Relaxed structures: Fm-3m Al(100) on Fd-3m HfMo2(100)

18 cells of Al(100) on 5 of HfMo2(100), with [010] along [01-3]; the film is strained by −0.2% and −0.2% in the plane and +0.3% along its normal. The learned potential PET-MAD placed the film on the substrate, for up to three pairs of terminations. DFT then relaxed up to 6 Å on each side of the interface, with the rest of the substrate held and the rest of the film rigid, and the same atoms of each slab alone.

The interface (108 Al, 35 Hf and 70 Mo atoms), relaxed in r2SCAN+rVV10:
213
Lattice="5.3282 10.6565 0 -10.6565 5.3282 0 0 0 38.4" pbc="T T F"
Mo -7.984 4.164 7.346
Mo -2.656 4.164 7.346
Mo -7.984 9.493 7.346
Mo -2.656 9.493 7.346
Mo 2.672 9.493 7.346
Mo -7.984 6.458 7.366
Mo -2.656 6.458 7.366
Mo 2.673 6.458 7.366
Mo -2.656 11.786 7.366
Mo 2.673 11.786 7.366
Hf -10.646 5.33 8.22
Hf -5.318 5.33 8.22
Hf 0.011 5.33 8.22
Hf -5.318 10.658 8.22
Hf 0.011 10.658 8.22
Mo -3.995 2.67 9.076
Mo -1.319 2.666 9.079
Mo 1.333 2.67 9.076
Mo -6.647 7.994 9.079
Mo -3.995 7.999 9.076
Mo -1.319 7.994 9.079
Mo 1.333 7.999 9.076
Mo -6.647 13.322 9.079
Mo -3.995 13.327 9.076
Mo -1.319 13.322 9.079
Hf -7.987 5.327 10.063
Hf -2.658 5.327 10.063
Hf -7.987 10.655 10.063
Hf -2.658 10.655 10.063
Hf 2.67 10.655 10.063
Mo 0.003 1.328 10.954
Mo -5.325 3.996 10.96
Mo 0.003 3.996 10.96
Mo -5.325 6.657 10.954
Mo 0.003 6.657 10.954
Mo -5.325 9.324 10.96
Mo 0.003 9.324 10.96
Mo -5.325 11.985 10.954
Mo 0.003 11.985 10.954
Mo -5.325 14.652 10.96
Hf -2.664 2.665 11.904
Hf -7.992 7.994 11.904
Hf -2.664 7.994 11.904
Hf 2.665 7.994 11.904
Hf -2.664 13.322 11.904
Mo -9.324 5.328 12.84
Mo -6.66 5.328 12.84
Mo -3.996 5.328 12.84
Mo -1.332 5.328 12.84
Mo 1.332 5.328 12.84
Mo -6.66 10.656 12.84
Mo -3.996 10.656 12.84
Mo -1.332 10.656 12.84
Mo 1.332 10.656 12.84
Mo 3.996 10.656 12.84
Hf -5.328 2.664 13.782
Hf 0 2.664 13.782
Hf -5.328 7.992 13.782
Hf 0 7.992 13.782
Hf -5.328 13.321 13.782
Mo -2.663 3.99 14.706
Mo -7.998 6.652 14.723
Mo -2.659 6.661 14.701
Mo 2.667 6.664 14.731
Mo -7.986 9.34 14.727
Mo -2.665 9.345 14.715
Mo 2.665 9.323 14.738
Mo -2.667 11.992 14.73
Mo 2.666 11.968 14.724
Mo -2.67 14.651 14.726
Hf -5.334 5.325 15.631
Hf 0.011 5.333 15.639
Hf -5.331 10.684 15.67
Hf 0.001 10.654 15.67
Hf -5.332 15.961 15.669
Mo -4.005 8.017 16.548
Mo -3.993 2.643 16.574
Mo -1.32 2.64 16.57
Mo -9.309 7.983 16.588
Mo -6.675 8.011 16.586
Mo -1.321 8.007 16.564
Mo 1.349 7.993 16.628
Mo 3.986 7.996 16.646
Mo -4 13.322 16.635
Mo -1.349 13.316 16.608
Hf -8.004 5.308 17.516
Hf -2.659 5.328 17.47
Hf 2.67 5.359 17.548
Hf 2.67 10.613 17.582
Hf -2.675 10.696 17.554
Mo 0.003 1.24 18.43
Mo -5.301 4.004 18.395
Mo 0.008 4.039 18.366
Mo -5.324 6.641 18.353
Mo -0.012 6.642 18.441
Mo -5.335 9.421 18.439
Mo 0.002 11.925 18.448
Mo -0.011 9.351 18.484
Mo -5.342 11.988 18.535
Mo -5.338 14.651 18.545
Hf -2.711 8.013 19.176
Hf -2.618 2.659 19.252
Hf -7.969 7.995 19.39
Hf -2.659 13.335 19.483
Hf 2.622 7.99 19.57
Al -6.671 5.371 20.172
Al -3.944 5.352 20.241
Al -9.246 5.339 20.329
Al -1.387 5.289 20.277
Al 1.343 5.272 20.269
Al -3.982 10.62 20.438
Al -6.731 10.676 20.353
Al -1.397 10.66 20.363
Al 1.373 10.69 20.369
Al 3.97 10.706 20.436
Al 0.136 2.688 20.642
Al -0.208 7.925 20.74
Al -5.406 7.979 20.678
Al 0.041 13.273 20.667
Al -5.279 13.306 20.904
Al -3.09 7.643 21.884
Al -1.995 2.947 22.015
Al -7.058 3.843 22.306
Al -7.838 6.632 22.265
Al 2.073 6.635 22.437
Al -7.91 9.27 22.392
Al -5.267 5.94 22.741
Al 1.122 9.114 22.712
Al -3.294 12.383 22.676
Al 0.044 4.692 22.839
Al -2.677 5.277 22.788
Al -0.086 11.471 22.77
Al 3.807 8.822 22.895
Al -4.392 3.282 22.979
Al -2.259 9.897 22.995
Al 2.777 11.312 23.025
Al -5.904 11.453 22.963
Al -4.277 15.154 22.994
Al 0.241 1.804 23.143
Al -0.902 7.262 23.209
Al -5.062 8.892 23.166
Al -1.478 2.748 24.979
Al 1.263 3.582 25.022
Al -8.525 6.25 25.016
Al 3.086 7.139 25.019
Al -3.139 8.038 24.958
Al -4.08 10.713 25.023
Al -4.96 13.352 25.008
Al -2.326 14.265 24.975
Al 0.508 6.248 25.123
Al -5.871 7.151 25.095
Al -0.479 9.02 25.103
Al -6.781 9.803 25.055
Al 2.171 9.804 25.138
Al 4.769 10.703 25.077
Al -1.471 11.628 25.062
Al 1.218 12.447 25.129
Al -4.954 4.553 25.158
Al -2.212 5.417 25.271
Al 0.377 1.836 27.052
Al -3.175 3.612 27.052
Al -0.511 4.5 27.052
Al -6.727 5.388 27.052
Al 2.154 5.388 27.052
Al -4.063 6.276 27.052
Al -1.399 7.164 27.052
Al -7.615 8.053 27.052
Al 1.266 8.053 27.052
Al -4.951 8.941 27.052
Al 3.93 8.941 27.052
Al -2.287 9.829 27.052
Al 0.378 10.717 27.052
Al -5.839 11.605 27.052
Al 3.042 11.605 27.052
Al -3.175 12.493 27.052
Al -0.51 13.381 27.052
Al -4.063 15.157 27.052
Al -1.402 2.723 29.068
Al 1.262 3.611 29.068
Al -4.954 4.499 29.068
Al -2.29 5.387 29.068
Al -8.506 6.275 29.068
Al 0.374 6.275 29.068
Al -5.842 7.163 29.068
Al 3.038 7.163 29.068
Al -3.178 8.051 29.068
Al -0.514 8.939 29.068
Al -6.73 9.827 29.068
Al 2.15 9.827 29.068
Al -4.066 10.715 29.068
Al 4.814 10.715 29.068
Al -1.402 11.603 29.068
Al 1.262 12.491 29.068
Al -4.954 13.38 29.068
Al -2.29 14.268 29.068
Al 0.375 1.834 31.099
Al -3.177 3.61 31.099
Al -0.513 4.498 31.099
Al -6.73 5.386 31.099
Al 2.151 5.386 31.099
Al -4.065 6.274 31.099
Al -1.401 7.162 31.099
Al -7.617 8.051 31.099
Al 1.263 8.051 31.099
Al -4.953 8.939 31.099
Al 3.927 8.939 31.099
Al -2.289 9.827 31.099
Al 0.375 10.715 31.099
Al -5.841 11.603 31.099
Al 3.039 11.603 31.099
Al -3.177 12.491 31.099
Al -0.513 13.379 31.099
Al -4.065 15.155 31.099

The strained slab of Fm-3m Al(100) alone (108 Al atoms), relaxed in r2SCAN+rVV10:
108
Lattice="5.3282 10.6565 0 -10.6565 5.3282 0 0 0 24" pbc="T T F"
Al -1.401 2.733 6.95
Al 1.263 3.622 6.95
Al -4.953 4.51 6.95
Al -2.289 5.398 6.95
Al -8.505 6.286 6.95
Al 0.375 6.286 6.95
Al -5.841 7.174 6.95
Al 3.039 7.174 6.95
Al -3.177 8.061 6.95
Al -0.513 8.95 6.95
Al -6.729 9.838 6.95
Al 2.151 9.838 6.95
Al -4.065 10.726 6.95
Al 4.815 10.726 6.95
Al -1.401 11.614 6.95
Al 1.263 12.502 6.95
Al -4.953 13.39 6.95
Al -2.289 14.278 6.95
Al 0.375 1.846 8.986
Al -3.177 3.621 8.986
Al -0.513 4.51 8.986
Al -6.729 5.398 8.986
Al 2.151 5.398 8.986
Al -4.065 6.285 8.986
Al -1.401 7.174 8.986
Al -7.617 8.062 8.986
Al 1.263 8.062 8.986
Al -4.953 8.95 8.986
Al 3.927 8.95 8.986
Al -2.289 9.838 8.986
Al 0.375 10.726 8.986
Al -5.841 11.614 8.986
Al 3.039 11.614 8.986
Al -3.177 12.502 8.986
Al -0.512 13.39 8.986
Al -4.065 15.166 8.986
Al -1.4 2.734 11.021
Al 1.264 3.622 11.021
Al -4.952 4.51 11.021
Al -2.288 5.398 11.021
Al -8.504 6.286 11.021
Al 0.376 6.286 11.021
Al -5.84 7.174 11.021
Al 3.04 7.174 11.021
Al -3.176 8.062 11.021
Al -0.512 8.95 11.021
Al -6.728 9.838 11.021
Al 2.152 9.838 11.021
Al -4.064 10.726 11.021
Al 4.816 10.726 11.021
Al -1.4 11.614 11.021
Al 1.264 12.502 11.021
Al -4.952 13.39 11.021
Al -2.288 14.278 11.021
Al 0.377 1.846 13.011
Al -3.175 3.622 13.011
Al -0.511 4.51 13.011
Al -6.728 5.398 13.011
Al 2.153 5.398 13.011
Al -4.064 6.286 13.011
Al -1.399 7.174 13.011
Al -7.616 8.062 13.011
Al 1.265 8.062 13.011
Al -4.952 8.95 13.011
Al 3.929 8.95 13.011
Al -2.287 9.838 13.011
Al 0.377 10.726 13.011
Al -5.84 11.614 13.011
Al 3.041 11.614 13.011
Al -3.175 12.502 13.011
Al -0.511 13.39 13.011
Al -4.064 15.167 13.011
Al -1.403 2.733 15.028
Al 1.262 3.621 15.028
Al -4.955 4.509 15.028
Al -2.291 5.397 15.028
Al -8.507 6.285 15.028
Al 0.373 6.285 15.028
Al -5.843 7.173 15.028
Al 3.038 7.173 15.028
Al -3.179 8.061 15.028
Al -0.515 8.949 15.028
Al -6.731 9.837 15.028
Al 2.15 9.837 15.028
Al -4.067 10.725 15.028
Al 4.814 10.725 15.028
Al -1.403 11.613 15.028
Al 1.262 12.501 15.028
Al -4.955 13.389 15.028
Al -2.291 14.277 15.028
Al 0.374 1.844 17.059
Al -3.178 3.62 17.059
Al -0.514 4.508 17.059
Al -6.73 5.396 17.059
Al 2.15 5.396 17.059
Al -4.066 6.284 17.059
Al -1.402 7.172 17.059
Al -7.618 8.06 17.059
Al 1.262 8.06 17.059
Al -4.954 8.948 17.059
Al 3.926 8.948 17.059
Al -2.29 9.836 17.059
Al 0.374 10.725 17.059
Al -5.842 11.613 17.059
Al 3.038 11.613 17.059
Al -3.178 12.501 17.059
Al -0.514 13.389 17.059
Al -4.066 15.165 17.059

The interface (108 Al, 35 Hf and 70 Mo atoms), relaxed in r2SCAN+rVV10:
213
Lattice="5.3282 10.6565 0 -10.6565 5.3282 0 0 0 38.4" pbc="T T F"
Hf -5.304 2.668 7.106
Hf 0.024 2.668 7.106
Hf -5.304 7.996 7.106
Hf 0.024 7.996 7.106
Hf -5.304 13.325 7.106
Mo -7.994 6.585 7.849
Mo -2.666 6.585 7.849
Mo 2.662 6.585 7.849
Mo -2.666 11.913 7.849
Mo 2.662 11.913 7.849
Mo -7.985 4.07 7.851
Mo -2.657 4.07 7.851
Mo -7.985 9.398 7.851
Mo -2.657 9.398 7.851
Mo 2.672 9.398 7.851
Hf -10.647 5.331 8.774
Hf -5.319 5.331 8.774
Hf 0.009 5.331 8.774
Hf -5.319 10.659 8.774
Hf 0.009 10.659 8.774
Mo -3.992 2.664 9.694
Mo -1.323 2.664 9.688
Mo -9.321 7.992 9.694
Mo -6.651 7.992 9.688
Mo -3.992 7.992 9.694
Mo -1.323 7.992 9.688
Mo 1.336 7.993 9.694
Mo -6.651 13.32 9.688
Mo -3.992 13.321 9.694
Mo -1.323 13.32 9.688
Hf -7.989 5.329 10.61
Hf -2.661 5.329 10.61
Hf -7.989 10.658 10.61
Hf -2.661 10.658 10.61
Hf 2.667 10.658 10.61
Mo 0.001 1.327 11.549
Mo -5.327 3.995 11.548
Mo 0.001 3.995 11.548
Mo -5.327 6.656 11.549
Mo 0.001 6.656 11.549
Mo -5.327 9.323 11.548
Mo 0.001 9.323 11.548
Mo -5.327 11.984 11.549
Mo 0.001 11.984 11.549
Mo -5.327 14.652 11.548
Hf -2.664 2.664 12.483
Hf -7.992 7.992 12.483
Hf -2.664 7.992 12.483
Hf 2.664 7.992 12.483
Hf -2.664 13.321 12.483
Mo -9.324 5.328 13.425
Mo -6.66 5.328 13.425
Mo -3.996 5.328 13.425
Mo -1.332 5.328 13.425
Mo 1.332 5.328 13.425
Mo -6.66 10.656 13.425
Mo -3.996 10.656 13.425
Mo -1.332 10.656 13.425
Mo 1.332 10.656 13.425
Mo 3.996 10.656 13.425
Hf -5.325 2.663 14.364
Hf -0.006 2.659 14.373
Hf -5.323 7.99 14.357
Hf -0.004 8 14.372
Hf -5.33 13.326 14.362
Mo -2.66 1.329 15.319
Mo -7.993 4.003 15.305
Mo -2.651 4.002 15.311
Mo -7.995 6.644 15.301
Mo -2.648 6.652 15.31
Mo 2.656 6.667 15.286
Mo -7.997 9.329 15.278
Mo -2.667 9.331 15.311
Mo 2.657 9.346 15.313
Mo -2.67 11.979 15.307
Hf -5.31 5.332 16.245
Hf 0.004 5.334 16.248
Hf -5.333 10.656 16.235
Hf -0.003 0.006 16.275
Hf -0.012 10.653 16.268
Mo -6.647 7.986 17.134
Mo 3.999 8.009 17.145
Mo -1.332 13.318 17.147
Mo -3.995 2.67 17.163
Mo -1.309 2.658 17.208
Mo -9.321 7.976 17.157
Mo -4.003 7.994 17.154
Mo -1.318 7.993 17.202
Mo 1.327 8.014 17.178
Mo -4.022 13.324 17.163
Hf 2.654 5.335 18
Hf -7.982 5.334 18.127
Hf -2.597 5.333 18.131
Hf -2.714 10.653 18.139
Hf 2.66 10.664 18.165
Mo -5.317 4.075 19.002
Mo 0.105 4.069 19.048
Mo -5.408 11.913 19.035
Mo -0.045 11.948 19.037
Mo 0.05 1.31 19.134
Mo 0.075 6.609 19.109
Mo -5.278 6.67 19.067
Mo -5.436 9.344 19.087
Mo -0.053 9.323 19.12
Mo -5.315 14.686 19.09
Al -2.674 13.338 19.545
Al -2.709 2.665 19.603
Al -7.92 7.999 19.57
Al -2.8 8.008 19.591
Al 2.695 7.981 19.582
Al -7.207 10.651 20.773
Al -3.809 5.277 20.877
Al -6.599 5.423 20.919
Al 1.3 10.786 20.938
Al -1.139 5.189 21.004
Al 3.96 10.526 21.002
Al -4.199 10.571 21.002
Al -1.496 10.833 21.002
Al -9.247 5.215 21.057
Al -5.351 2.789 21.224
Al 0.532 2.782 21.349
Al -5.436 13.143 21.306
Al -0.714 8.02 21.358
Al -5.423 8.011 21.475
Al -7.853 7.3 22.98
Al -2.95 9.002 23.017
Al 1.762 4.611 23.082
Al -2.076 6.356 23.193
Al 3.371 8.157 23.221
Al -0.117 1.064 23.268
Al -3.667 2.922 23.25
Al -1.024 3.74 23.323
Al -7.306 4.511 23.261
Al -4.813 5.743 23.27
Al 0.798 7.183 23.299
Al -0.114 9.879 23.268
Al -6.255 10.764 23.254
Al 2.533 10.855 23.289
Al -3.667 11.8 23.269
Al -1.043 12.511 23.383
Al -4.59 14.448 23.384
Al 0.777 2.86 25.229
Al -0.135 5.497 25.234
Al 2.552 6.37 25.245
Al -3.73 7.313 25.215
Al -1.045 8.128 25.225
Al -7.229 9.046 25.178
Al -4.576 9.915 25.225
Al -1.947 10.76 25.245
Al -1.915 1.95 25.263
Al -5.466 3.74 25.266
Al -2.837 4.629 25.258
Al -9.001 5.561 25.251
Al -6.387 6.423 25.278
Al 1.63 9.043 25.261
Al 4.287 9.934 25.29
Al 0.751 11.723 25.288
Al -5.474 12.6 25.279
Al -2.804 13.504 25.296
Al -0.144 1.062 27.231
Al -3.697 2.838 27.231
Al -1.032 3.726 27.231
Al -7.249 4.614 27.231
Al 1.632 4.614 27.231
Al -4.585 5.502 27.231
Al -1.921 6.39 27.231
Al -8.137 7.278 27.231
Al 0.744 7.278 27.231
Al -5.473 8.166 27.231
Al 3.408 8.166 27.231
Al -2.809 9.054 27.231
Al -0.145 9.942 27.231
Al -6.361 10.83 27.231
Al 2.52 10.83 27.231
Al -3.697 11.718 27.231
Al -1.032 12.606 27.231
Al -4.585 14.382 27.231
Al -1.924 1.949 29.247
Al 0.74 2.837 29.247
Al -5.476 3.725 29.247
Al -2.812 4.613 29.247
Al -9.028 5.501 29.247
Al -0.148 5.501 29.247
Al -6.364 6.389 29.247
Al 2.517 6.389 29.247
Al -3.7 7.277 29.247
Al -1.036 8.165 29.247
Al -7.252 9.053 29.247
Al 1.628 9.053 29.247
Al -4.588 9.941 29.247
Al 4.292 9.941 29.247
Al -1.924 10.829 29.247
Al 0.74 11.717 29.247
Al -5.476 12.605 29.247
Al -2.812 13.493 29.247
Al -0.147 1.06 31.279
Al -3.699 2.836 31.279
Al -1.035 3.724 31.279
Al -7.252 4.612 31.279
Al 1.629 4.612 31.279
Al -4.587 5.5 31.279
Al -1.923 6.388 31.279
Al -8.139 7.276 31.279
Al 0.741 7.276 31.279
Al -5.475 8.164 31.279
Al 3.405 8.164 31.279
Al -2.811 9.052 31.279
Al -0.147 9.94 31.279
Al -6.363 10.828 31.279
Al 2.517 10.828 31.279
Al -3.699 11.716 31.279
Al -1.035 12.605 31.279
Al -4.587 14.38 31.279

The slab of Fd-3m HfMo2(100) alone (35 Hf and 70 Mo atoms), relaxed in r2SCAN+rVV10:
105
Lattice="5.3282 10.6565 0 -10.6565 5.3282 0 0 0 25.6" pbc="T T F"
Hf -5.304 2.668 6.843
Hf 0.024 2.668 6.843
Hf -5.304 7.996 6.843
Hf 0.024 7.996 6.843
Hf -5.304 13.325 6.843
Mo -7.985 4.07 7.588
Mo -2.657 4.07 7.588
Mo -7.994 6.585 7.586
Mo -2.666 6.585 7.586
Mo 2.662 6.585 7.586
Mo -7.985 9.398 7.588
Mo -2.657 9.398 7.588
Mo 2.672 9.398 7.588
Mo -2.666 11.913 7.586
Mo 2.662 11.913 7.586
Hf -10.647 5.331 8.511
Hf -5.319 5.331 8.511
Hf 0.009 5.331 8.511
Hf -5.319 10.659 8.511
Hf 0.009 10.659 8.511
Mo -3.992 2.664 9.431
Mo -1.323 2.664 9.425
Mo -9.321 7.992 9.431
Mo -6.651 7.992 9.425
Mo -3.992 7.992 9.431
Mo -1.323 7.992 9.425
Mo 1.336 7.993 9.431
Mo -6.651 13.32 9.425
Mo -3.992 13.321 9.431
Mo -1.323 13.32 9.425
Hf -7.989 5.329 10.348
Hf -2.661 5.329 10.348
Hf -7.989 10.658 10.348
Hf -2.661 10.658 10.348
Hf 2.667 10.658 10.348
Mo 0.001 1.327 11.286
Mo -5.327 3.995 11.285
Mo 0.001 3.995 11.285
Mo -5.327 6.656 11.286
Mo 0.001 6.656 11.286
Mo -5.327 9.323 11.285
Mo 0.001 9.323 11.285
Mo -5.327 11.984 11.286
Mo 0.001 11.984 11.286
Mo -5.327 14.652 11.285
Hf -2.664 2.664 12.22
Hf -7.992 7.992 12.22
Hf -2.664 7.992 12.22
Hf 2.664 7.992 12.22
Hf -2.664 13.321 12.22
Mo -9.324 5.328 13.162
Mo -6.66 5.328 13.162
Mo -3.996 5.328 13.162
Mo -1.332 5.328 13.162
Mo 1.332 5.328 13.162
Mo -6.66 10.656 13.162
Mo -3.996 10.656 13.162
Mo -1.332 10.656 13.162
Mo 1.332 10.656 13.162
Mo 3.996 10.656 13.162
Hf -5.329 2.664 14.095
Hf 0.001 2.664 14.095
Hf -5.33 7.992 14.095
Hf 0 7.992 14.096
Hf -5.328 13.32 14.097
Mo -2.664 4.001 15.044
Mo -7.991 6.655 15.048
Mo -2.664 6.657 15.045
Mo -7.995 9.33 15.048
Mo -2.666 9.328 15.047
Mo 2.663 9.33 15.049
Mo -2.663 11.983 15.049
Mo 2.665 11.986 15.046
Mo -7.993 3.997 15.051
Mo 2.664 6.66 15.052
Hf -10.655 5.328 15.944
Hf -5.329 5.327 15.942
Hf -0.001 5.33 15.943
Hf -5.33 10.657 15.944
Hf 0 10.657 15.94
Mo -3.978 2.67 16.947
Mo -1.343 2.668 16.946
Mo -9.311 7.995 16.95
Mo -6.676 7.99 16.95
Mo -3.987 7.989 16.947
Mo -1.351 7.987 16.948
Mo 1.342 8 16.955
Mo 3.982 7.997 16.952
Mo -3.982 13.317 16.951
Mo -1.341 13.315 16.955
Hf -7.992 5.322 17.815
Hf -2.664 5.327 17.813
Hf 2.663 5.335 17.815
Hf -2.666 10.637 17.814
Hf 2.665 10.678 17.814
Mo 0.024 1.104 18.668
Mo -5.342 4.226 18.672
Mo -0.016 4.224 18.673
Mo -5.307 6.434 18.671
Mo 0.008 6.431 18.67
Mo -5.346 9.554 18.671
Mo 0.039 9.553 18.671
Mo -5.308 11.758 18.673
Mo -0.038 11.76 18.668
Mo -5.354 14.882 18.673

The interface (108 Al, 35 Hf and 70 Mo atoms), relaxed in r2SCAN+rVV10:
213
Lattice="5.3282 10.6565 0 -10.6565 5.3282 0 0 0 38.4" pbc="T T F"
Mo -2.67 1.357 7.138
Mo -7.998 6.685 7.138
Mo -2.67 6.685 7.138
Mo 2.658 6.685 7.138
Mo -2.67 12.013 7.138
Hf 0.003 0.067 7.907
Hf -5.325 5.395 7.907
Hf 0.003 5.395 7.907
Hf -5.325 10.723 7.907
Hf 0.003 10.723 7.907
Mo -1.339 2.65 8.648
Mo -6.668 7.978 8.648
Mo -1.339 7.978 8.648
Mo 3.989 7.978 8.648
Mo -1.339 13.306 8.648
Mo -3.985 2.651 8.651
Mo -9.313 7.979 8.651
Mo -3.985 7.979 8.651
Mo 1.343 7.979 8.651
Mo -3.985 13.307 8.651
Hf -7.989 5.337 9.62
Hf -2.661 5.337 9.62
Hf 2.667 5.337 9.62
Hf -2.661 10.665 9.62
Hf 2.667 10.665 9.62
Mo -5.326 3.992 10.509
Mo 0.002 3.992 10.509
Mo -5.326 9.32 10.509
Mo 0.002 9.32 10.509
Mo -5.326 14.649 10.509
Mo 0.002 1.338 10.581
Mo -5.327 6.666 10.581
Mo 0.002 6.666 10.581
Mo -5.327 11.994 10.581
Mo 0.002 11.994 10.581
Hf -2.665 2.675 11.489
Hf -7.993 8.004 11.489
Hf -2.665 8.004 11.489
Hf 2.663 8.004 11.489
Hf -2.665 13.332 11.489
Mo -9.324 5.328 12.415
Mo -6.66 5.328 12.415
Mo -3.996 5.328 12.415
Mo -1.332 5.328 12.415
Mo 1.332 5.328 12.415
Mo -6.66 10.656 12.415
Mo -3.996 10.656 12.415
Mo -1.332 10.656 12.415
Mo 1.332 10.656 12.415
Mo 3.996 10.656 12.415
Hf -5.328 2.664 13.357
Hf 0 2.664 13.357
Hf -5.328 7.992 13.357
Hf 0 7.992 13.357
Hf -5.328 13.321 13.357
Mo -8.008 4.01 14.279
Mo -2.661 3.99 14.29
Mo -2.65 6.649 14.301
Mo 2.676 6.648 14.297
Mo -8.011 6.671 14.308
Mo -7.982 9.32 14.294
Mo -2.63 9.298 14.304
Mo 2.643 9.32 14.293
Mo -2.66 11.99 14.298
Mo 2.654 11.983 14.319
Hf -5.345 5.323 15.205
Hf -5.313 10.637 15.242
Hf 5.285 10.672 15.236
Hf 0.006 5.344 15.252
Hf 0.003 10.623 15.277
Mo -6.637 13.289 16.138
Mo -4.029 2.622 16.183
Mo -1.356 2.658 16.194
Mo 1.31 2.689 16.189
Mo -6.658 8.008 16.177
Mo -3.957 7.98 16.162
Mo 1.319 7.997 16.213
Mo -4.011 13.343 16.16
Mo -1.36 13.308 16.171
Mo -1.267 7.985 16.275
Hf -2.653 10.63 16.935
Hf -2.664 5.314 17.074
Hf -8.092 5.386 17.066
Hf -7.961 10.633 17.062
Hf 2.601 10.615 17.091
Mo -5.445 3.974 17.931
Mo -5.37 6.65 17.935
Mo 0.014 4.087 17.997
Mo -5.393 14.732 18.012
Mo -5.207 9.341 18.128
Mo -5.177 11.906 18.105
Mo -0.131 1.358 18.154
Mo 0.02 6.75 18.209
Mo -0.144 11.893 18.18
Mo -0.005 9.441 18.49
Hf 2.893 7.75 18.764
Hf -2.755 2.652 18.901
Hf -8.049 8.015 18.94
Hf -2.775 13.431 18.924
Hf -2.703 7.894 18.989
Mo -2.63 10.661 19.467
Al -1.55 5.184 19.737
Al -6.933 5.412 19.674
Mo -4.186 5.183 19.796
Mo 3.299 10.179 19.814
Al -6.867 10.458 19.768
Mo -9.578 5.654 20.092
Mo 1.3 5.664 20.23
Al -5.487 2.985 20.404
Al -5.528 7.643 20.395
Al 0.253 3.152 20.468
Al 1.118 11.328 20.641
Al -5.382 14.001 20.582
Al -4.675 11.545 20.778
Al 1.422 8.605 20.858
Al -0.652 7.144 21.17
Al -1.029 9.734 21.216
Al -1.368 1.378 21.289
Al -3.69 9.213 21.397
Al -2.141 12.233 21.47
Al -8.187 4.119 21.599
Al -2.899 3.729 21.656
Al -3.175 6.542 21.664
Al 3.462 6.931 21.731
Al -7.891 6.877 21.85
Al -8.2 9.415 22.04
Al -5.539 5.307 22.1
Al 3.216 9.694 22.7
Al -10.138 5.406 22.988
Al 1.22 6.264 23.082
Al -5.757 10.238 23.073
Al -4.423 13.134 23.092
Al -0.301 2.879 23.202
Al -0.234 11.559 23.193
Al -1.374 5.404 23.312
Al -5.037 7.59 23.276
Al 0.506 8.934 23.339
Al -3.02 1.781 23.399
Al -2.154 8.168 23.412
Al -6.614 3.381 23.481
Al -3.037 10.764 23.475
Al -9.201 7.178 25.037
Al -5.732 5.428 25.098
Al 2.336 8.023 25.149
Al -7.555 10.731 25.108
Al -5.781 14.322 25.092
Al -1.206 0.985 25.2
Al -8.432 4.524 25.164
Al 0.521 4.515 25.21
Al -3.092 6.29 25.239
Al -4.793 2.717 25.297
Al -2.182 3.633 25.255
Al -0.379 7.18 25.269
Al -6.647 8.115 25.286
Al -3.961 8.976 25.348
Al -1.234 9.881 25.328
Al 1.474 10.678 25.251
Al -4.918 11.651 25.287
Al -2.206 12.501 25.38
Al -3.057 1.857 27.236
Al -0.393 2.745 27.236
Al -6.609 3.633 27.236
Al -3.945 4.521 27.236
Al -10.161 5.409 27.236
Al -1.281 5.409 27.236
Al -7.497 6.297 27.236
Al 1.383 6.297 27.236
Al -4.833 7.185 27.236
Al -2.169 8.073 27.236
Al -8.385 8.961 27.236
Al 0.495 8.961 27.236
Al -5.721 9.849 27.236
Al 3.159 9.849 27.236
Al -3.057 10.737 27.236
Al -0.393 11.625 27.236
Al -6.609 12.513 27.236
Al -3.945 13.402 27.236
Al -1.284 0.968 29.252
Al -4.836 2.744 29.252
Al -2.172 3.632 29.252
Al -8.388 4.52 29.252
Al 0.492 4.52 29.252
Al -5.724 5.408 29.252
Al -3.06 6.296 29.252
Al -9.276 7.184 29.252
Al -0.396 7.184 29.252
Al -6.612 8.072 29.252
Al 2.268 8.072 29.252
Al -3.948 8.96 29.252
Al -1.284 9.848 29.252
Al -7.5 10.736 29.252
Al 1.38 10.736 29.252
Al -4.836 11.624 29.252
Al -2.172 12.512 29.252
Al -5.724 14.288 29.252
Al -3.059 1.855 31.283
Al -0.395 2.743 31.283
Al -6.612 3.631 31.283
Al -3.947 4.519 31.283
Al -10.164 5.407 31.283
Al -1.283 5.407 31.283
Al -7.5 6.295 31.283
Al 1.381 6.295 31.283
Al -4.836 7.183 31.283
Al -2.171 8.071 31.283
Al -8.388 8.959 31.283
Al 0.493 8.959 31.283
Al -5.724 9.847 31.283
Al 3.157 9.847 31.283
Al -3.059 10.735 31.283
Al -0.395 11.623 31.283
Al -6.612 12.511 31.283
Al -3.948 13.4 31.283
